Relaxed structures from a DFT study of As on Ga's site at the Ga core of the Frank partial of vacancy type in GaAs (F-43m)

They can include metastable forms and reference structures, such as a clean host or a free molecule. Learned potentials proposed many of the starting structures, and made any amorphous part.

Carriers that the clean core traps (308 As and 308 Ga atoms, charge -2), relaxed in r2SCAN:
616
Lattice="21.3215 -21.2769 -1.8854 20.0624 21.2769 1.9412 0 0 16.0337" pbc="T T T"
As 23.977 -11.877 0.049
Ga 26.299 -11.041 0.029
As 26.299 -8.58 0.032
Ga 28.547 -7.607 0.01
As 33.074 -7.442 0.035
Ga 7.865 -6.638 0.044
As 28.523 -5.198 0.023
Ga 24.012 -4.541 0.039
As 7.911 -4.172 0.036
Ga 30.568 -3.868 0.033
As 35.286 -3.726 0.05
Ga 10.276 -3.615 -0.037
Ga 3.356 -2.962 0.029
As 24.088 -2.107 0.037
Ga 29.54 -1.694 0.045
Ga 26.357 -1.233 0.022
As 3.496 -0.478 0.042
As 37.713 -0.35 0.048
As 19.107 -18.341 0.089
Ga 21.496 -17.581 0.091
As 21.587 -15.117 0.07
Ga 23.948 -14.343 0.06
Ga 16.949 -14.1 0.075
As 17.005 -11.636 0.068
Ga 19.352 -10.948 0.063
Ga 12.431 -10.406 0.075
As 19.383 -8.498 0.06
As 12.447 -7.954 0.086
Ga 21.707 -7.755 0.051
Ga 14.815 -7.391 0.057
Ga 35.275 -6.251 0.055
As 21.711 -5.31 0.051
As 14.846 -4.961 0.058
Ga 17.189 -4.326 0.065
Ga 37.641 -2.847 0.056
As 17.236 -1.907 0.087
Ga 19.549 -1.173 0.067
Ga 12.685 -0.6 0.088
Ga 14.944 2.119 0.211
As 12.59 1.735 0.855
Ga 9.48 7.572 1.803
As 7.371 6.176 1.936
As 14.084 7.658 1.924
As 9.542 10.032 1.877
As 16.306 11.028 1.949
Ga 11.687 11.346 1.916
Ga 27.471 -14.297 2.033
As 27.486 -11.791 2.038
Ga 29.694 -10.618 2.016
As 29.769 -8.157 2.031
Ga 25.16 -7.763 2.039
Ga 31.893 -6.773 2.043
As 25.157 -5.311 2.041
Ga 27.418 -4.379 2.025
As 31.901 -4.266 2.036
As 4.499 -3.847 2.033
Ga 6.886 -3.178 2.049
Ga 34.058 -2.924 2.047
As 27.725 -1.947 2.028
Ga 22.984 -1.249 2.047
As 7.152 -0.68 2.04
As 34.073 -0.294 2.04
Ga 4.81 0.305 2.027
Ga 38.954 0.455 2.049
Ga 31.882 1 2.032
As 22.987 1.179 2.045
Ga 25.298 1.948 2.034
As 4.974 2.808 2.005
As 32.159 3.481 2.021
Ga 7.387 3.601 2.008
Ga 34.544 4.035 2.023
As 25.301 4.355 2.025
As 18.532 4.524 2.046
Ga 27.647 4.921 2.021
Ga 20.819 5.302 2.028
As 34.653 6.521 2.012
As 27.724 7.355 2.006
As 20.842 7.741 1.996
Ga 30.103 7.859 2.008
Ga 23.156 8.477 1.999
Ga 16.326 8.584 1.967
As 30.126 10.313 1.999
As 23.187 10.92 1.984
Ga 25.527 11.601 1.989
Ga 18.609 11.866 1.966
As 25.563 14.047 1.978
As 18.638 14.323 1.955
Ga 20.977 15.102 1.967
As 21.047 17.561 1.958
As 22.681 -18.41 2.098
Ga 17.941 -17.489 2.092
As 25.126 -15.156 2.065
As 18.066 -15.01 2.079
Ga 20.43 -14.278 2.076
As 20.485 -11.813 2.066
As 13.549 -11.336 2.069
Ga 22.824 -11.047 2.055
Ga 15.902 -10.716 2.072
As 22.848 -8.587 2.052
As 15.924 -8.267 2.072
As 8.959 -7.576 2.052
Ga 18.272 -7.622 2.065
Ga 11.308 -6.968 2.059
As 18.294 -5.185 2.069
As 11.324 -4.491 2.062
Ga 20.609 -4.454 2.058
Ga 13.731 -4.115 2.063
As 20.679 -2.017 2.061
As 13.699 -1.722 2.069
Ga 16.072 -1.072 2.079
As 16.247 1.32 2.09
Ga 18.514 2.094 2.061
Ga 13.977 5.26 2.13
As 11.558 4.755 2.516
As 12.739 1.493 3.378
As 10.852 6.885 3.681
Ga 12.895 8.284 3.912
As 12.894 10.72 3.926
As 15.151 14.255 3.945
As 17.505 17.601 3.948
As 19.967 20.874 3.946
Ga 26.288 -11.041 4.042
As 26.291 -8.579 4.045
As 12.449 -7.941 4.042
Ga 28.524 -7.577 4.027
As 33.08 -7.456 4.045
As 28.509 -5.178 4.036
Ga 24.015 -4.542 4.048
Ga 30.565 -3.867 4.036
As 35.286 -3.729 4.048
Ga 3.352 -2.965 4.029
Ga 29.537 -1.692 4.024
Ga 26.361 -1.241 4.046
As 3.492 -0.482 4.001
Ga 1.159 0.393 3.995
As 30.545 0.501 4.041
Ga 35.365 0.523 4.036
As 26.398 1.143 4.048
Ga 21.856 2.017 4.05
Ga 15.027 2.119 4.025
As 8.558 2.606 4.041
As 35.62 3.054 4.031
Ga 3.755 3.642 3.99
As 28.737 4.112 4.045
As 21.911 4.451 4.039
Ga 31.125 4.478 4.039
Ga 24.218 5.188 4.044
Ga 17.421 5.346 4.049
As 31.211 6.936 4.018
Ga 33.575 7.482 4.018
As 24.27 7.618 4.003
As 17.432 7.781 3.992
Ga 26.61 8.271 3.989
Ga 19.727 8.584 4.001
As 26.642 10.704 3.987
As 19.745 11.033 3.978
Ga 29.017 11.245 3.998
Ga 15.131 11.775 3.954
Ga 22.071 11.792 3.986
As 22.118 14.247 3.975
Ga 24.471 14.961 3.984
Ga 17.467 15.131 3.957
Ga 19.872 18.398 3.956
As 19.109 -18.342 4.1
Ga 21.498 -17.585 4.103
As 21.587 -15.121 4.083
Ga 23.947 -14.348 4.073
Ga 16.947 -14.106 4.081
As 23.971 -11.88 4.061
As 17.005 -11.641 4.073
Ga 19.352 -10.95 4.071
Ga 12.437 -10.392 4.058
As 19.384 -8.499 4.068
Ga 21.708 -7.757 4.058
Ga 14.813 -7.371 4.082
Ga 7.865 -6.649 4.06
Ga 35.278 -6.255 4.058
As 21.714 -5.311 4.06
As 14.837 -4.936 4.091
Ga 17.186 -4.324 4.074
As 7.904 -4.186 4.064
Ga 37.641 -2.847 4.063
As 24.09 -2.109 4.052
As 17.237 -1.905 4.064
Ga 19.549 -1.166 4.055
Ga 12.693 -0.791 4.128
As 37.713 -0.349 4.052
Ga 8.237 0.102 4.148
As 19.556 1.264 4.09
As 15.159 4.512 4.093
Ga 10.271 -3.653 4.167
Ga 11.038 3.103 4.242
As 10.342 -1.241 4.808
Ga 28.616 1.819 4.801
Ga 9.562 7.34 5.797
As 9.605 9.891 5.839
As 7.354 6.142 5.902
As 13.992 7.537 5.948
Ga 11.688 11.325 5.926
Ga 27.505 -14.317 6.048
As 27.497 -11.805 6.036
Ga 29.724 -10.661 5.961
As 29.78 -8.18 6.007
Ga 31.896 -6.773 6.041
Ga 27.419 -4.373 6.045
As 31.898 -4.259 6.043
As 4.468 -3.859 6.04
As 27.746 -1.944 6.047
As 34.135 -0.327 6.048
Ga 4.667 0.327 6.026
Ga 31.942 0.876 6.041
Ga 25.223 1.909 6.04
As 4.955 2.812 5.995
As 32.157 3.415 6.03
Ga 7.381 3.596 6.016
Ga 34.528 4.026 6.034
As 25.34 4.338 6.03
Ga 27.671 5.056 6.026
Ga 20.803 5.29 6.045
As 34.651 6.513 6.025
As 27.71 7.454 6.013
As 20.854 7.732 6.001
Ga 30.106 7.883 6.015
Ga 16.243 8.521 5.988
Ga 23.165 8.477 6.006
As 30.133 10.334 6.007
As 23.188 10.917 5.991
As 16.282 10.986 5.967
Ga 25.532 11.581 5.998
Ga 18.589 11.845 5.979
As 25.564 14.031 5.991
As 18.627 14.308 5.966
Ga 20.968 15.094 5.974
As 21.041 17.556 5.963
As 22.692 -18.408 6.112
Ga 17.938 -17.487 6.1
As 25.143 -15.155 6.076
As 18.064 -15.008 6.088
Ga 20.426 -14.276 6.084
As 20.484 -11.812 6.075
As 13.539 -11.317 6.075
Ga 22.822 -11.044 6.065
Ga 15.9 -10.73 6.077
As 22.847 -8.584 6.063
As 15.926 -8.286 6.074
Ga 25.158 -7.759 6.05
As 8.974 -7.583 6.065
Ga 18.27 -7.627 6.073
Ga 11.357 -7.094 6.074
As 25.158 -5.307 6.052
As 18.29 -5.192 6.075
As 11.408 -4.67 6.08
Ga 20.604 -4.46 6.064
Ga 13.741 -4.011 6.098
Ga 6.836 -3.176 6.056
Ga 34.076 -2.944 6.054
As 20.651 -2.026 6.066
As 13.846 -1.569 6.136
Ga 22.96 -1.259 6.054
Ga 16.192 -1.031 6.085
As 6.916 -0.657 6.078
Ga 38.962 0.453 6.059
As 22.941 1.168 6.051
As 16.049 1.371 6.129
Ga 18.38 2.109 6.079
As 18.503 4.535 6.073
Ga 13.884 5.087 6.08
As 12.101 3.446 6.384
As 10.365 -1.19 7.34
Ga 28.617 1.822 7.275
As 10.708 6.889 7.854
Ga 12.818 8.229 7.94
As 12.879 10.686 7.937
Ga 26.299 -11.041 8.046
As 26.299 -8.58 8.049
Ga 28.547 -7.607 8.027
As 28.523 -5.198 8.04
Ga 10.277 -3.615 7.98
Ga 3.356 -2.962 8.046
Ga 26.357 -1.232 8.039
Ga 8.298 0.211 7.974
Ga 1.163 0.395 8.034
As 30.544 0.503 8.039
As 26.399 1.151 8.035
As 8.595 2.82 8.032
As 35.62 3.052 8.037
Ga 3.776 3.643 8.003
As 28.736 4.119 8.013
As 21.92 4.449 8.043
Ga 31.125 4.48 8.018
Ga 24.224 5.187 8.018
As 31.21 6.938 8.018
Ga 33.571 7.496 8.023
As 24.268 7.617 8.016
As 17.443 7.78 7.988
Ga 26.608 8.268 8.034
Ga 19.736 8.581 7.995
As 26.639 10.7 8.013
As 19.748 11.029 7.983
Ga 29.011 11.242 8.013
Ga 15.108 11.774 7.96
Ga 22.071 11.788 7.992
As 22.111 14.242 7.981
As 15.146 14.258 7.954
Ga 24.46 14.952 7.988
Ga 17.464 15.135 7.966
As 17.508 17.606 7.956
Ga 19.879 18.403 7.967
As 19.992 20.879 7.957
As 19.107 -18.341 8.106
Ga 21.496 -17.581 8.108
As 21.587 -15.117 8.087
Ga 23.948 -14.343 8.077
Ga 16.949 -14.1 8.092
As 23.977 -11.877 8.065
As 17.005 -11.635 8.085
Ga 19.352 -10.948 8.079
Ga 12.431 -10.406 8.092
As 19.383 -8.498 8.077
As 12.447 -7.953 8.103
Ga 21.707 -7.755 8.068
Ga 14.815 -7.391 8.074
As 33.074 -7.442 8.052
Ga 7.865 -6.638 8.061
Ga 35.275 -6.251 8.071
As 21.711 -5.31 8.068
As 14.846 -4.961 8.074
Ga 24.012 -4.541 8.056
Ga 17.189 -4.326 8.081
As 7.911 -4.172 8.053
Ga 30.568 -3.868 8.05
As 35.286 -3.726 8.066
Ga 37.641 -2.847 8.072
As 24.089 -2.107 8.055
As 17.236 -1.907 8.104
Ga 29.54 -1.694 8.06
Ga 19.55 -1.173 8.084
Ga 12.685 -0.6 8.105
As 3.496 -0.478 8.059
As 37.713 -0.35 8.065
Ga 35.365 0.521 8.061
As 19.563 1.258 8.053
Ga 21.86 2.015 8.056
Ga 10.68 4.394 8.13
As 15.103 4.523 8.12
Ga 17.377 5.349 8.082
Ga 14.943 2.119 8.228
As 12.59 1.735 8.872
Ga 9.48 7.572 9.82
As 14.084 7.658 9.941
As 9.542 10.032 9.894
Ga 11.687 11.346 9.933
Ga 27.471 -14.297 10.05
Ga 29.694 -10.618 10.033
As 29.769 -8.157 10.048
Ga 27.418 -4.379 10.043
As 4.499 -3.847 10.05
As 27.725 -1.947 10.046
Ga 4.81 0.305 10.044
Ga 31.882 1 10.049
As 4.974 2.808 10.021
As 32.159 3.481 10.038
Ga 7.387 3.601 10.025
Ga 34.544 4.035 10.039
As 25.301 4.355 10.042
Ga 27.647 4.922 10.038
Ga 20.819 5.302 10.045
As 7.371 6.176 9.953
As 34.654 6.521 10.029
As 27.724 7.355 10.023
As 20.842 7.741 10.013
Ga 30.103 7.86 10.025
Ga 23.156 8.477 10.016
Ga 16.326 8.584 9.984
As 30.126 10.313 10.016
As 23.187 10.92 10.001
As 16.306 11.028 9.966
Ga 25.527 11.601 10.006
Ga 18.609 11.866 9.983
As 25.563 14.047 9.995
As 18.638 14.323 9.972
Ga 20.977 15.102 9.984
As 21.047 17.561 9.975
As 22.681 -18.41 10.114
Ga 17.94 -17.489 10.109
As 25.126 -15.156 10.082
As 18.066 -15.01 10.096
Ga 20.43 -14.278 10.093
As 20.485 -11.813 10.083
As 27.486 -11.791 10.054
As 13.549 -11.336 10.086
Ga 22.824 -11.047 10.072
Ga 15.902 -10.716 10.089
As 22.848 -8.587 10.069
As 15.924 -8.267 10.089
Ga 25.16 -7.763 10.056
As 8.959 -7.576 10.069
Ga 18.271 -7.622 10.082
Ga 11.308 -6.968 10.076
Ga 31.893 -6.773 10.06
As 25.157 -5.311 10.058
As 18.294 -5.185 10.086
As 11.324 -4.491 10.078
Ga 20.609 -4.454 10.075
As 31.901 -4.266 10.053
Ga 13.731 -4.115 10.08
Ga 6.886 -3.178 10.066
Ga 34.058 -2.924 10.064
As 20.679 -2.018 10.077
As 13.698 -1.722 10.086
Ga 22.984 -1.249 10.064
Ga 16.072 -1.072 10.096
As 7.152 -0.68 10.057
As 34.073 -0.294 10.057
Ga 38.954 0.455 10.066
As 22.987 1.179 10.062
As 16.247 1.32 10.107
Ga 25.298 1.948 10.051
Ga 18.514 2.094 10.078
As 18.532 4.524 10.063
Ga 13.977 5.26 10.146
As 11.558 4.755 10.533
As 12.739 1.493 11.395
As 10.852 6.885 11.698
Ga 12.895 8.284 11.929
As 12.894 10.72 11.943
Ga 28.524 -7.577 12.044
Ga 3.352 -2.965 12.046
Ga 29.538 -1.692 12.039
As 3.492 -0.482 12.018
Ga 1.159 0.393 12.011
Ga 15.027 2.119 12.042
As 35.62 3.054 12.048
Ga 3.755 3.642 12.007
As 31.211 6.936 12.035
Ga 33.575 7.482 12.035
As 24.27 7.618 12.02
As 17.432 7.781 12.009
Ga 26.61 8.271 12.006
Ga 19.727 8.584 12.018
As 26.642 10.704 12.004
As 19.745 11.033 11.995
Ga 29.017 11.245 12.015
Ga 15.131 11.775 11.971
Ga 22.071 11.792 12.003
As 22.118 14.247 11.992
As 15.151 14.255 11.962
Ga 24.471 14.961 12.001
Ga 17.467 15.131 11.974
As 17.505 17.601 11.965
Ga 19.872 18.398 11.973
As 19.967 20.874 11.962
As 19.109 -18.342 12.117
Ga 21.498 -17.585 12.12
As 21.587 -15.121 12.1
Ga 23.947 -14.348 12.09
Ga 16.947 -14.106 12.098
As 23.971 -11.88 12.078
As 17.005 -11.641 12.09
Ga 26.288 -11.041 12.059
Ga 19.352 -10.95 12.087
Ga 12.437 -10.392 12.075
As 26.291 -8.579 12.062
As 19.384 -8.5 12.084
As 12.449 -7.941 12.059
Ga 21.708 -7.757 12.075
As 33.08 -7.456 12.062
Ga 14.813 -7.371 12.099
Ga 7.865 -6.649 12.077
Ga 35.277 -6.255 12.075
As 21.714 -5.312 12.076
As 28.509 -5.178 12.053
As 14.837 -4.936 12.108
Ga 24.015 -4.543 12.065
Ga 17.186 -4.324 12.091
As 7.904 -4.186 12.081
Ga 30.565 -3.867 12.054
As 35.286 -3.729 12.065
Ga 37.641 -2.847 12.079
As 24.09 -2.109 12.069
As 17.237 -1.905 12.081
Ga 19.549 -1.166 12.071
Ga 26.361 -1.242 12.064
Ga 12.693 -0.791 12.145
As 37.712 -0.349 12.069
As 30.545 0.501 12.057
Ga 35.364 0.523 12.053
As 26.398 1.143 12.064
As 19.556 1.264 12.107
Ga 21.856 2.017 12.067
As 8.558 2.606 12.058
As 28.737 4.112 12.061
As 15.159 4.512 12.11
As 21.911 4.451 12.056
Ga 31.125 4.478 12.055
Ga 24.218 5.188 12.061
Ga 17.421 5.346 12.066
Ga 10.271 -3.653 12.183
Ga 8.237 0.102 12.164
Ga 11.038 3.103 12.259
As 10.342 -1.241 12.824
Ga 28.616 1.819 12.817
Ga 9.562 7.34 13.813
As 7.354 6.142 13.919
As 9.605 9.89 13.856
Ga 11.688 11.325 13.943
Ga 29.724 -10.661 13.978
As 29.78 -8.181 14.024
Ga 4.667 0.327 14.042
As 4.955 2.812 14.012
As 32.157 3.415 14.047
Ga 7.38 3.596 14.033
As 25.34 4.338 14.047
Ga 27.671 5.056 14.043
As 34.651 6.513 14.041
As 13.992 7.537 13.965
As 27.71 7.454 14.03
As 20.854 7.732 14.018
Ga 30.106 7.883 14.032
Ga 16.243 8.521 14.005
Ga 23.165 8.477 14.023
As 30.133 10.334 14.024
As 23.188 10.917 14.008
As 16.282 10.986 13.983
Ga 25.532 11.581 14.014
Ga 18.589 11.845 13.996
As 25.564 14.031 14.007
As 18.627 14.308 13.983
Ga 20.968 15.094 13.991
As 21.041 17.556 13.98
As 22.692 -18.409 14.128
Ga 17.938 -17.487 14.117
As 25.143 -15.155 14.093
As 18.064 -15.008 14.105
Ga 20.426 -14.276 14.101
Ga 27.505 -14.317 14.065
As 20.484 -11.812 14.092
As 27.496 -11.805 14.053
As 13.539 -11.317 14.092
Ga 22.822 -11.044 14.082
Ga 15.9 -10.73 14.094
As 22.847 -8.584 14.08
As 15.926 -8.286 14.091
Ga 25.158 -7.759 14.067
As 8.974 -7.583 14.082
Ga 18.27 -7.627 14.09
Ga 11.357 -7.094 14.091
Ga 31.896 -6.774 14.058
As 25.158 -5.307 14.069
As 18.29 -5.192 14.092
As 11.408 -4.67 14.097
Ga 20.604 -4.461 14.081
Ga 27.419 -4.373 14.062
As 31.898 -4.26 14.06
Ga 13.741 -4.012 14.114
As 4.468 -3.859 14.057
Ga 6.836 -3.176 14.073
Ga 34.075 -2.944 14.071
As 20.651 -2.026 14.083
As 27.746 -1.944 14.064
Ga 22.96 -1.259 14.071
Ga 16.193 -1.031 14.101
As 6.916 -0.657 14.095
As 34.134 -0.327 14.065
Ga 38.962 0.453 14.076
Ga 31.942 0.876 14.058
As 22.941 1.168 14.068
As 16.049 1.371 14.146
Ga 25.223 1.909 14.057
Ga 18.38 2.109 14.096
Ga 34.528 4.026 14.051
As 18.503 4.536 14.09
Ga 13.884 5.087 14.097
Ga 20.803 5.29 14.062
As 13.846 -1.57 14.153
As 12.101 3.446 14.401
Ga 28.617 1.821 15.292
As 10.365 -1.19 15.357
As 10.708 6.889 15.871
Ga 8.298 0.211 15.991
As 8.595 2.82 16.049
Ga 3.776 3.642 16.019
As 28.736 4.119 16.03
Ga 31.125 4.48 16.035
Ga 24.224 5.187 16.035
As 31.21 6.938 16.034
Ga 33.571 7.495 16.04
As 24.268 7.617 16.032
As 17.443 7.78 16.004
Ga 12.818 8.229 15.957
Ga 19.736 8.581 16.012
As 12.879 10.686 15.954
As 26.639 10.7 16.03
As 19.748 11.029 16
Ga 29.011 11.242 16.03
Ga 15.108 11.774 15.977
Ga 22.071 11.788 16.009
As 22.111 14.242 15.998
As 15.146 14.258 15.971
Ga 24.46 14.952 16.005
Ga 17.464 15.135 15.982
As 17.508 17.606 15.973
Ga 19.879 18.403 15.984
As 19.992 20.879 15.973
Ga 1.163 0.395 16.051
As 30.544 0.502 16.056
Ga 35.365 0.521 16.078
As 26.399 1.15 16.051
As 19.563 1.258 16.069
Ga 21.86 2.015 16.073
As 35.62 3.052 16.054
Ga 10.68 4.395 16.147
As 21.92 4.449 16.06
As 15.103 4.524 16.137
Ga 17.377 5.349 16.099
Ga 26.608 8.268 16.051
